Relaxed structures from a DFT study of Ti on Ga's site at the coherent twin boundary on (111) in GaSb (F-43m)

They can include metastable forms and reference structures, such as a clean host or a free molecule. Learned potentials proposed many of the starting structures, and made any amorphous part.

A guest at one site (Ga119Sb120Ti, charge +1), relaxed in r2SCAN:
240
Lattice="13.009 -7.5107 0 0 15.0215 0 0 0 35.4334" pbc="T T T"
Sb 6.505 -3.755 2.635
Sb 10.841 -3.755 2.635
Sb 0 0 2.634
Sb 4.337 0 2.634
Sb 8.673 0 2.636
Sb 2.169 3.755 2.634
Sb 6.505 3.755 2.635
Sb 10.842 3.755 2.634
Sb 0 7.511 2.635
Sb 4.337 7.511 2.636
Sb 8.673 7.511 2.635
Sb 2.168 11.266 2.635
Ga 8.674 -5.007 3.515
Ga 2.169 -1.252 3.513
Ga 6.505 -1.251 3.515
Ga 10.842 -1.252 3.514
Ga 0.001 2.504 3.513
Ga 4.337 2.504 3.515
Ga 8.674 2.504 3.515
Ga 2.169 6.259 3.514
Ga 6.506 6.259 3.515
Ga 10.842 6.259 3.513
Ga 0.001 10.015 3.515
Ga 4.337 10.015 3.515
Sb 8.672 -5.007 6.171
Sb 2.168 -1.252 6.169
Sb 6.505 -1.251 6.171
Sb 10.84 -1.251 6.171
Sb 0 2.504 6.17
Sb 4.337 2.504 6.171
Sb 8.673 2.503 6.171
Sb 2.169 6.259 6.171
Sb 6.504 6.26 6.171
Sb 10.841 6.259 6.17
Sb 0 10.013 6.171
Sb 4.336 10.013 6.171
Ga 10.841 -6.259 7.052
Ga 4.337 -2.503 7.051
Ga 8.673 -2.503 7.056
Ga 2.169 1.253 7.052
Ga 6.506 1.252 7.056
Ga 10.842 1.252 7.056
Ga 0 5.008 7.051
Ga 4.338 5.008 7.056
Ga 8.673 5.008 7.052
Ga 2.169 8.762 7.056
Ga 6.505 8.763 7.056
Ga 0.001 12.518 7.052
Sb 10.833 -6.255 9.731
Sb 4.346 -2.509 9.729
Sb 8.67 -2.503 9.731
Sb 10.841 1.249 9.732
Sb 2.175 1.255 9.731
Sb 6.506 1.253 9.731
Sb 0 5.018 9.73
Sb 4.338 5.008 9.731
Sb 8.664 5.002 9.73
Sb 2.168 8.761 9.731
Sb 6.503 8.763 9.732
Sb 0 12.51 9.731
Ga 8.665 -5.004 10.62
Ga 2.172 -1.256 10.589
Ga 10.835 -1.253 10.621
Ga 6.505 -1.248 10.621
Ga -0.001 2.509 10.589
Ga 4.342 2.507 10.62
Ga 8.674 2.499 10.621
Ga 2.171 6.258 10.621
Ga 6.502 6.262 10.621
Ga 10.835 6.256 10.59
Ga -0.001 10.006 10.62
Ga 4.333 10.01 10.621
Sb 8.666 -5.004 13.273
Sb 2.201 -1.27 13.267
Sb 6.513 -1.256 13.274
Sb 10.838 -1.242 13.274
Sb 0 2.542 13.267
Sb 4.343 2.508 13.273
Sb 8.664 2.498 13.274
Sb 10.808 6.24 13.269
Sb 2.169 6.268 13.274
Sb 6.496 6.255 13.274
Sb 0 10.007 13.273
Sb 4.343 10.008 13.274
Ga 6.5 -3.754 14.175
Ga 10.811 -3.734 14.179
Ti 0 0.001 14.161
Ga 4.369 0.015 14.179
Ga 8.672 0 14.177
Ga 10.836 3.719 14.18
Ga 2.197 3.776 14.179
Ga 6.508 3.758 14.175
Ga -0.001 7.506 14.174
Ga 4.336 7.511 14.177
Ga 8.639 7.525 14.18
Ga 2.171 11.23 14.179
Sb 6.504 -3.757 16.825
Sb 10.84 -3.748 16.829
Sb 4.342 -0.004 16.829
Sb 8.671 -0.001 16.826
Sb 2.167 3.763 16.829
Sb 6.503 3.755 16.825
Sb 10.833 3.751 16.829
Sb -0.001 7.511 16.825
Sb 4.335 7.51 16.826
Sb 8.665 7.507 16.83
Sb 2.174 11.262 16.829
Sb -0.001 15.02 16.852
Ga 10.812 -6.243 17.728
Ga 8.666 -2.502 17.718
Ga 13.008 -2.499 17.718
Ga 10.839 1.245 17.717
Ga 2.194 1.267 17.728
Ga 6.508 1.254 17.717
Ga 4.34 5.008 17.718
Ga 8.667 5.004 17.718
Ga 13.008 4.974 17.729
Ga 2.166 8.756 17.717
Ga 6.498 8.765 17.717
Ga 4.339 12.515 17.718
Sb 10.839 -6.259 20.376
Sb 4.338 -2.505 20.368
Sb 8.672 -2.502 20.368
Sb 2.168 1.252 20.376
Sb 6.505 1.251 20.367
Sb 10.839 1.25 20.368
Sb -0.001 5.009 20.368
Sb 4.336 5.008 20.368
Sb 8.67 5.005 20.368
Sb 2.169 8.761 20.367
Sb 6.502 8.762 20.368
Sb -0.001 12.516 20.376
Ga 8.665 -5.004 21.252
Ga 13.008 -5.003 21.253
Ga 2.171 -1.255 21.253
Ga 6.503 -1.252 21.254
Ga 10.839 -1.253 21.254
Ga 4.341 2.506 21.252
Ga 8.672 2.503 21.254
Ga 2.167 6.258 21.254
Ga 6.503 6.259 21.254
Ga 10.835 6.256 21.253
Ga -0.001 10.006 21.252
Ga 4.334 10.013 21.254
Sb 8.673 -5.008 23.901
Sb 2.168 -1.252 23.902
Sb 6.505 -1.252 23.902
Sb 10.84 -1.252 23.902
Sb 0 2.503 23.902
Sb 4.336 2.503 23.901
Sb 8.672 2.503 23.903
Sb 2.168 6.259 23.902
Sb 6.504 6.259 23.903
Sb 10.841 6.259 23.902
Sb 0 10.015 23.902
Sb 4.336 10.014 23.903
Ga 6.503 -3.756 24.79
Ga 10.84 -3.755 24.79
Ga -0.001 -0.001 24.79
Ga 4.336 -0.001 24.79
Ga 8.672 -0.001 24.791
Ga 2.167 3.755 24.79
Ga 6.504 3.755 24.79
Ga 10.839 3.755 24.79
Ga -0.001 7.51 24.79
Ga 4.335 7.51 24.791
Ga 8.671 7.51 24.79
Ga 2.168 11.265 24.79
Sb 6.505 -3.755 27.459
Sb 10.841 -3.755 27.459
Sb 0 0 27.459
Sb 4.337 0 27.459
Sb 8.673 0 27.46
Sb 2.169 3.755 27.459
Sb 6.505 3.755 27.459
Sb 10.841 3.755 27.459
Sb 0 7.511 27.459
Sb 4.337 7.511 27.46
Sb 8.673 7.511 27.459
Sb 2.169 11.266 27.459
Ga 8.674 -5.007 28.346
Ga 2.169 -1.251 28.345
Ga 6.506 -1.251 28.345
Ga 10.842 -1.251 28.345
Ga 0.001 2.504 28.345
Ga 4.338 2.504 28.346
Ga 8.674 2.504 28.345
Ga 2.169 6.259 28.345
Ga 6.506 6.259 28.345
Ga 10.842 6.259 28.345
Ga 0.001 10.015 28.346
Ga 4.338 10.015 28.345
Sb 8.673 -5.007 30.996
Sb 2.168 -1.252 30.995
Sb 6.504 -1.252 30.996
Sb 10.841 -1.252 30.996
Sb 0 2.503 30.995
Sb 4.336 2.503 30.996
Sb 8.673 2.504 30.996
Sb 2.168 6.258 30.996
Sb 6.505 6.259 30.996
Sb 10.841 6.259 30.995
Sb 0 10.014 30.996
Sb 4.336 10.014 30.996
Ga 10.842 -6.259 31.876
Ga 4.337 -2.504 31.877
Ga 8.673 -2.503 31.877
Ga 2.169 1.252 31.876
Ga 6.505 1.252 31.877
Ga 10.841 1.252 31.877
Ga 0.001 5.007 31.877
Ga 4.337 5.007 31.877
Ga 8.673 5.007 31.877
Ga 2.169 8.762 31.877
Ga 6.505 8.763 31.877
Ga 0.001 12.518 31.876
Sb 10.841 -6.259 34.531
Sb 4.337 -2.504 34.531
Sb 8.673 -2.504 34.531
Sb 2.168 1.252 34.531
Sb 6.505 1.252 34.531
Sb 10.841 1.252 34.531
Sb 0 5.007 34.531
Sb 4.337 5.007 34.531
Sb 8.673 5.007 34.531
Sb 2.169 8.762 34.531
Sb 6.505 8.762 34.531
Sb 0 12.518 34.531
Ga 6.505 -3.755 35.412
Ga 10.842 -3.755 35.412
Ga 0.001 0 35.412
Ga 4.337 0 35.412
Ga 8.674 0 35.413
Ga 2.169 3.756 35.412
Ga 6.505 3.756 35.412
Ga 10.842 3.756 35.412
Ga 0.001 7.511 35.412
Ga 4.337 7.511 35.413
Ga 8.674 7.511 35.412
Ga 2.169 11.266 35.412

A guest at one site (Ga119Sb120Ti, charge +1), relaxed in r2SCAN:
240
Lattice="13.009 -7.5107 0 0 15.0215 0 0 0 35.4334" pbc="T T T"
Ga 6.508 -3.757 -0.003
Ga 10.837 -3.719 0.001
Ga 4.369 -0.015 0.002
Ga 8.673 0 0
Ga 10.811 3.735 0.002
Ga 2.172 3.791 0.003
Ga 6.5 3.753 -0.002
Ga 0.001 7.515 -0.003
Ga 4.336 7.511 0
Ga 8.64 7.496 0.001
Ga 2.197 11.245 0.001
Sb 6.505 -3.754 2.647
Sb 8.674 0.001 2.649
Sb 6.506 3.756 2.648
Sb 0.001 7.51 2.648
Sb 4.338 7.511 2.649
Sb 10.835 -3.751 2.651
Sb 0.001 0.001 2.676
Sb 4.344 0.004 2.652
Sb 10.842 3.749 2.652
Sb 2.176 3.76 2.652
Sb 8.667 7.515 2.651
Sb 2.169 11.259 2.651
Ga 8.669 -5.004 3.54
Ga 6.511 -1.254 3.539
Ga 10.843 -1.246 3.539
Ga 4.343 2.507 3.541
Ga 8.67 2.502 3.539
Ga 2.17 6.266 3.539
Ga 6.502 6.257 3.539
Ga 0.002 10.01 3.54
Ga 4.343 10.013 3.539
Ga 2.198 -1.268 3.55
Ga 0.001 2.537 3.551
Ga 10.814 6.244 3.551
Sb 8.672 -5.006 6.187
Sb 2.17 -1.252 6.196
Sb 6.507 -1.251 6.187
Sb 10.84 -1.251 6.188
Sb 0.001 2.505 6.196
Sb 4.34 2.505 6.188
Sb 8.674 2.502 6.188
Sb 2.171 6.26 6.188
Sb 6.504 6.26 6.188
Sb 10.841 6.259 6.196
Sb 0.001 10.012 6.187
Sb 4.337 10.013 6.187
Ga 10.838 -6.256 7.078
Ga 4.344 -2.507 7.076
Ga 8.675 -2.503 7.079
Ga 2.174 1.255 7.078
Ga 6.506 1.252 7.079
Ga 10.843 1.253 7.079
Ga 0.002 5.015 7.077
Ga 4.338 5.008 7.079
Ga 8.668 5.004 7.077
Ga 2.17 8.763 7.079
Ga 6.506 8.763 7.079
Ga 0.002 12.514 7.078
Sb 10.841 -6.259 9.746
Sb 4.336 -2.504 9.745
Sb 8.673 -2.504 9.746
Sb 2.169 1.252 9.746
Sb 6.505 1.252 9.746
Sb 10.841 1.251 9.746
Sb 0 5.007 9.745
Sb 4.337 5.007 9.747
Sb 8.673 5.007 9.745
Sb 2.169 8.762 9.746
Sb 6.505 8.762 9.746
Sb 0 12.518 9.746
Ga 8.672 -5.007 10.633
Ga 2.168 -1.252 10.633
Ga 6.504 -1.252 10.633
Ga 10.84 -1.253 10.633
Ga 0 2.503 10.633
Ga 4.337 2.503 10.633
Ga 8.673 2.503 10.633
Ga 2.168 6.258 10.633
Ga 6.504 6.259 10.633
Ga 10.84 6.258 10.633
Ga 0 10.013 10.633
Ga 4.336 10.014 10.633
Sb 8.674 -5.007 13.282
Sb 2.169 -1.252 13.282
Sb 6.505 -1.252 13.282
Sb 10.842 -1.252 13.282
Sb 0.001 2.504 13.282
Sb 4.337 2.504 13.282
Sb 8.673 2.504 13.282
Sb 2.169 6.259 13.282
Sb 6.506 6.259 13.282
Sb 10.842 6.259 13.282
Sb 0.001 10.015 13.282
Sb 4.337 10.015 13.282
Ga 6.505 -3.756 14.164
Ga 10.841 -3.756 14.165
Ga 0 0 14.164
Ga 4.337 0 14.164
Ga 8.673 0 14.163
Ga 2.169 3.755 14.165
Ga 6.505 3.755 14.164
Ga 10.841 3.755 14.164
Ga 0 7.511 14.164
Ga 4.337 7.511 14.163
Ga 8.673 7.511 14.164
Ga 2.168 11.266 14.164
Sb 6.505 -3.755 16.818
Sb 10.841 -3.756 16.818
Sb 0 0 16.817
Sb 4.337 0 16.818
Sb 8.673 0 16.817
Sb 2.169 3.755 16.818
Sb 6.505 3.755 16.818
Sb 10.841 3.755 16.818
Sb 0 7.511 16.818
Sb 4.337 7.511 16.817
Sb 8.673 7.511 16.818
Sb 2.168 11.266 16.817
Ga 10.841 -6.259 17.699
Ga 4.336 -2.504 17.699
Ga 8.672 -2.504 17.699
Ga 2.168 1.251 17.699
Ga 6.504 1.251 17.699
Ga 10.84 1.251 17.699
Ga 0 5.007 17.699
Ga 4.336 5.007 17.699
Ga 8.672 5.007 17.699
Ga 2.168 8.762 17.699
Ga 6.504 8.762 17.699
Ga 0 12.518 17.699
Sb 10.841 -6.259 20.354
Sb 4.336 -2.504 20.354
Sb 8.673 -2.504 20.354
Sb 2.168 1.252 20.354
Sb 6.504 1.252 20.354
Sb 10.84 1.251 20.354
Sb 0 5.007 20.354
Sb 4.336 5.007 20.354
Sb 8.673 5.007 20.354
Sb 2.168 8.762 20.354
Sb 6.504 8.762 20.354
Sb 0 12.518 20.354
Ga 8.672 -5.008 21.234
Ga 2.168 -1.252 21.234
Ga 6.504 -1.252 21.234
Ga 10.84 -1.252 21.235
Ga -0.001 2.503 21.234
Ga 4.336 2.503 21.234
Ga 8.672 2.503 21.235
Ga 2.167 6.258 21.235
Ga 6.504 6.258 21.234
Ga 10.84 6.258 21.234
Ga -0.001 10.014 21.234
Ga 4.336 10.014 21.234
Sb 8.672 -5.007 23.888
Sb 2.168 -1.252 23.888
Sb 6.504 -1.252 23.889
Sb 10.841 -1.252 23.889
Sb 0 2.504 23.889
Sb 4.336 2.504 23.888
Sb 8.672 2.503 23.889
Sb 2.168 6.259 23.889
Sb 6.504 6.259 23.889
Sb 10.84 6.259 23.889
Sb 0 10.014 23.888
Sb 4.336 10.014 23.889
Ga 6.504 -3.756 24.773
Ga 10.84 -3.756 24.772
Ga -0.001 -0.001 24.772
Ga 4.335 0 24.772
Ga 8.672 -0.001 24.773
Ga 2.167 3.755 24.772
Ga 6.503 3.755 24.774
Ga 10.84 3.755 24.772
Ga -0.001 7.511 24.774
Ga 4.335 7.51 24.773
Ga 8.672 7.51 24.772
Ga 2.167 11.265 24.772
Sb 6.504 -3.755 27.449
Sb 10.841 -3.753 27.448
Sb 0 0 27.448
Sb 4.338 0 27.448
Sb 8.673 0 27.448
Sb 2.169 3.757 27.448
Sb 6.505 3.756 27.449
Sb 10.839 3.754 27.448
Sb 0 7.511 27.449
Sb 4.336 7.511 27.448
Sb 8.671 7.51 27.448
Sb 2.17 11.265 27.448
Ga 8.675 -5.007 28.328
Ga 2.169 -1.251 28.327
Ga 6.507 -1.251 28.333
Ga 10.841 -1.25 28.334
Ga 0.001 2.505 28.328
Ga 4.336 2.503 28.329
Ga 8.672 2.503 28.334
Ga 2.169 6.261 28.334
Ga 6.503 6.259 28.334
Ga 10.841 6.259 28.327
Ga 0.001 10.016 28.328
Ga 4.338 10.014 28.333
Sb 8.662 -5.002 30.985
Sb 13.008 -5 30.986
Sb 2.174 -1.256 30.985
Sb 6.505 -1.253 30.988
Sb 10.84 -1.25 30.988
Sb 4.345 2.509 30.986
Sb 8.67 2.502 30.988
Sb 2.167 6.26 30.988
Sb 6.502 6.258 30.988
Sb 10.832 6.255 30.985
Sb -0.001 10.003 30.985
Sb 4.337 10.013 30.988
Ga 10.835 -6.256 31.84
Ga 2.173 1.255 31.84
Ga -0.001 12.513 31.839
Ga 4.342 -2.507 31.871
Ga 8.675 -2.5 31.872
Ga 6.506 1.248 31.873
Ga 10.837 1.252 31.873
Ga 0 5.014 31.871
Ga 4.334 5.011 31.873
Ga 8.666 5.003 31.871
Ga 2.172 8.763 31.872
Ga 6.502 8.759 31.872
Sb 10.809 -6.241 34.522
Sb 4.343 -2.507 34.527
Sb 8.665 -2.497 34.528
Sb 10.841 1.243 34.529
Sb 2.199 1.27 34.523
Sb 6.513 1.255 34.529
Sb 0 5.014 34.528
Sb 4.343 5.012 34.529
Sb 8.665 5.003 34.528
Sb 2.17 8.753 34.529
Sb 6.496 8.767 34.529
Sb -0.001 12.482 34.521
Ti -0.001 0 35.419
